Relaxed point defects in AlInS3 (P61)

Each is one defect in a periodic cell, named by the atoms that it adds and removes. Nearby atoms may have rearranged, and its site needn't be the most stable one. Unless it was free, the lattice is the bulk crystal's, which may come from another functional.

Zn in place of one In atom (Al18In17S54Zn, charge -1), relaxed in r2SCAN:
90
Lattice="10.1687 5.8709 0 0 11.7419 0 0 0 17.9622" pbc="T T T"
S 2.345 8.043 2.044
S 9.145 8.103 2.024
S 5.729 13.908 2.026
S 5.401 5.923 2.139
S 1.964 11.804 2.16
S 8.761 11.784 2.153
In 1.137 5.86 2.344
In 7.977 5.938 2.259
In 4.5 11.737 2.333
S 2.398 3.731 2.693
S 5.764 9.605 2.666
S 9.154 15.481 2.652
Al 0.985 1.986 2.883
Al 4.412 7.824 2.864
Al 7.796 13.712 2.855
S 0.977 6.062 5.026
S 7.77 6.074 4.984
S 4.375 11.936 5.017
S 4.356 7.609 5.145
S 7.746 13.495 5.135
S 0.975 1.745 5.167
In 5.655 9.802 5.339
In 9.045 15.693 5.315
In 2.267 3.934 5.353
S 4.749 3.918 5.683
S 1.357 9.789 5.668
S 8.134 9.793 5.675
Al 2.201 7.725 5.865
Al 8.983 7.724 5.856
Al 5.597 13.595 5.869
S 2.032 3.877 8.016
S 5.411 9.74 8.003
S 8.802 15.621 7.992
S 2.368 7.559 8.144
S 9.142 7.552 8.138
S 5.762 13.418 8.147
In 1.117 9.779 8.349
In 4.519 3.899 8.362
In 7.901 9.774 8.351
S 5.747 6.053 8.665
S 2.365 11.921 8.667
S 9.148 11.919 8.674
Al 1.191 5.757 8.873
Al 7.96 5.753 8.86
Al 4.574 11.618 8.868
S 4.443 3.691 11.017
S 1.042 9.567 11.005
S 7.827 9.557 10.998
S 1.426 5.812 11.143
S 8.194 5.806 11.13
S 4.802 11.685 11.139
In 5.65 5.87 11.359
In 2.254 11.745 11.37
In 9.051 11.719 11.372
S 1.013 2.14 11.649
S 4.407 8.016 11.659
S 7.795 13.862 11.658
Al 2.384 3.882 11.879
Al 5.782 9.77 11.88
Al 9.157 15.627 11.87
S 5.789 5.692 14.002
S 9.188 11.525 14.009
S 2.394 11.563 14.014
S 2.426 4.115 14.144
S 5.834 10.004 14.144
S 9.199 15.855 14.136
In 1.068 1.939 14.412
In 4.518 7.835 14.367
In 7.916 13.657 14.36
S 2.034 7.833 14.636
S 8.782 7.783 14.554
S 5.433 13.704 14.64
Al 4.577 4.022 14.859
Al 8.001 9.818 14.882
Al 1.185 9.891 14.865
S 1.206 1.995 17.013
S 4.734 7.891 17.005
S 8.136 13.686 17.003
S 4.444 4.211 17.128
S 7.881 9.944 17.135
S 1.006 10.052 17.133
In 2.256 7.848 17.338
Zn 9.031 7.84 17.296
In 5.646 13.713 17.329
S 1.041 5.693 17.641
S 7.852 5.826 17.6
S 4.361 11.594 17.625
Al 5.654 6.021 17.829
Al 8.974 11.776 17.83
Al 2.135 11.907 17.841

Zn in place of one In atom (Al18In17S54Zn, charge +1), loosely relaxed in r2SCAN:
90
Lattice="10.1687 5.8709 0 0 11.7419 0 0 0 17.9622" pbc="T T T"
S 8.243 6.434 0.173
S 8.619 7.59 1.927
S 2.279 8.082 2.027
S 1.856 11.689 2.049
S 5.687 13.926 2.041
S 8.734 11.781 2.09
S 5.217 5.924 2.159
In 1.096 5.879 2.313
In 4.428 11.764 2.332
S 2.099 3.583 2.571
Al 0.786 1.781 2.731
S 5.701 9.627 2.681
S 8.997 15.5 2.804
Al 4.305 7.91 2.915
Al 7.726 13.641 2.903
In 7.463 5.63 3.103
S 0.729 1.602 5.003
S 0.96 5.997 4.964
S 4.234 11.894 4.998
S 4.321 7.587 5.158
S 7.65 13.337 5.168
In 2.126 3.788 5.272
In 5.575 9.805 5.388
S 7.573 5.856 5.515
S 4.619 3.851 5.55
S 8.06 9.681 5.64
In 9.007 15.438 5.584
S 1.304 9.702 5.699
Al 5.478 13.547 5.836
Al 2.166 7.644 5.884
Al 8.873 7.642 5.992
S 2.004 3.802 7.945
S 5.399 9.742 8.021
S 2.399 7.468 8.14
S 5.718 13.443 8.095
S 9.197 7.547 8.215
S 8.848 15.507 8.181
In 4.489 3.923 8.307
In 1.187 9.695 8.433
In 7.886 9.757 8.379
S 5.799 6.036 8.619
S 2.355 11.886 8.645
S 9.141 11.896 8.611
Al 1.175 5.683 8.833
Al 8.007 5.721 8.896
Al 4.569 11.638 8.861
S 4.484 3.733 10.968
S 7.866 9.585 11.009
S 1.434 5.813 11.092
S 8.235 5.85 11.146
S 1.108 9.552 11.067
S 4.843 11.746 11.116
In 5.678 5.913 11.302
In 2.302 11.749 11.348
In 9.065 11.772 11.331
S 1.099 2.169 11.648
S 4.435 8.059 11.617
S 7.806 13.907 11.633
Al 5.803 9.818 11.835
Al 2.453 3.935 11.865
Al 9.189 15.657 11.851
S 5.91 5.774 13.95
S 2.486 11.568 13.995
S 9.268 11.6 13.976
S 2.546 4.189 14.139
S 5.875 10.059 14.107
S 9.255 15.887 14.12
In 1.246 1.985 14.319
In 4.591 7.876 14.306
In 7.951 13.701 14.32
S 8.895 7.861 14.459
S 2.128 7.833 14.647
S 5.469 13.744 14.654
Al 4.721 4.106 14.821
Al 1.247 9.895 14.809
Al 8.043 9.919 14.786
Zn 9.262 8.082 16.758
S 1.384 2.098 16.977
S 4.849 8.011 17.02
S 8.196 13.774 16.986
S 4.847 4.385 17.096
S 7.967 10.017 17.061
S 1.032 10.069 17.069
In 2.333 7.88 17.312
In 5.721 13.726 17.333
S 1.103 5.73 17.625
S 4.4 11.625 17.639
Al 2.167 11.908 17.748
Al 9.042 11.863 17.77
Al 5.807 6.253 17.95

Zn in place of one In atom (Al18In17S54Zn, atomic moments summing to 0.7 μB), loosely relaxed in r2SCAN:
90
Lattice="10.1687 5.8709 0 0 11.7419 0 0 0 17.9622" pbc="T T T"
S 2.336 8.046 2.035
S 9.14 8.075 1.982
S 5.727 13.91 2.02
S 5.378 5.924 2.13
S 1.958 11.791 2.153
S 8.755 11.769 2.152
In 7.938 5.89 2.278
In 4.501 11.741 2.348
In 1.137 5.862 2.354
S 9.155 15.466 2.639
S 2.405 3.732 2.67
S 5.761 9.606 2.663
Al 1.009 1.987 2.859
Al 4.402 7.834 2.865
Al 7.791 13.7 2.856
S 0.979 6.053 5.018
S 7.772 6.075 4.963
S 4.363 11.939 5.016
S 0.954 1.755 5.134
S 4.353 7.607 5.141
S 7.746 13.487 5.133
In 5.642 9.803 5.345
In 9.042 15.683 5.316
In 2.272 3.928 5.352
S 4.751 3.92 5.671
S 1.351 9.788 5.661
S 8.121 9.797 5.658
Al 2.199 7.722 5.862
Al 8.97 7.733 5.851
Al 5.595 13.596 5.865
S 2.026 3.869 8.012
S 5.405 9.744 8.009
S 8.796 15.627 7.987
S 2.366 7.558 8.139
S 9.139 7.556 8.128
S 5.763 13.422 8.143
In 1.113 9.778 8.339
In 7.894 9.775 8.338
In 4.513 3.897 8.35
S 5.739 6.054 8.665
S 2.353 11.928 8.674
S 9.141 11.916 8.663
Al 1.188 5.755 8.861
Al 7.955 5.76 8.856
Al 4.569 11.628 8.864
S 4.429 3.686 11.014
S 1.034 9.552 11.001
S 7.824 9.552 11.005
S 1.415 5.813 11.137
S 8.182 5.808 11.13
S 4.796 11.693 11.139
In 5.63 5.873 11.342
In 9.041 11.725 11.344
In 2.247 11.723 11.351
S 0.997 2.128 11.716
S 4.384 8.021 11.66
S 7.784 13.86 11.664
Al 2.377 3.895 11.877
Al 5.768 9.77 11.855
Al 9.15 15.627 11.86
S 5.807 5.704 13.993
S 2.427 11.515 14.01
S 9.198 11.523 14.005
S 2.445 4.139 14.148
S 5.841 9.979 14.131
S 9.193 15.866 14.13
In 4.488 7.816 14.35
In 7.909 13.66 14.345
In 1.203 1.926 14.393
S 2.009 7.807 14.642
S 5.428 13.7 14.644
S 8.86 7.805 14.792
Al 4.606 4.029 14.856
Al 1.174 9.871 14.861
Al 7.971 9.885 14.895
S 1.219 1.975 16.999
S 4.727 7.896 16.987
S 8.138 13.672 16.99
S 4.447 4.214 17.122
S 7.876 9.931 17.15
S 0.988 10.038 17.129
In 2.248 7.833 17.339
In 5.649 13.716 17.334
Zn 9.052 7.838 17.465
S 1.043 5.671 17.641
S 7.846 5.819 17.602
S 4.367 11.589 17.624
Al 5.638 6.03 17.824
Al 8.99 11.785 17.841
Al 2.143 11.862 17.84
